Relaxed crystal structures

SrPbTeO6 (P312), relaxed in r2SCAN:
{"group": "P312", "cell": {"a": 5.46, "c": 5.318}, "sites": [["Sr", "1a", 0, 0, 0], ["Pb", "1d", "1/3", "2/3", 0.5], ["Te", "1f", "2/3", "1/3", 0.5], ["O", "6l", -0.0321, 0.3554, 0.2904]]}

CaPbTeO6 (P312), relaxed in r2SCAN:
{"group": "P312", "cell": {"a": 5.418, "c": 4.969}, "sites": [["Ca", "1a", 0, 0, 0], ["Pb", "1d", "1/3", "2/3", 0.5], ["Te", "1f", "2/3", "1/3", 0.5], ["O", "6l", 0.3787, 0.0322, 0.7215]]}
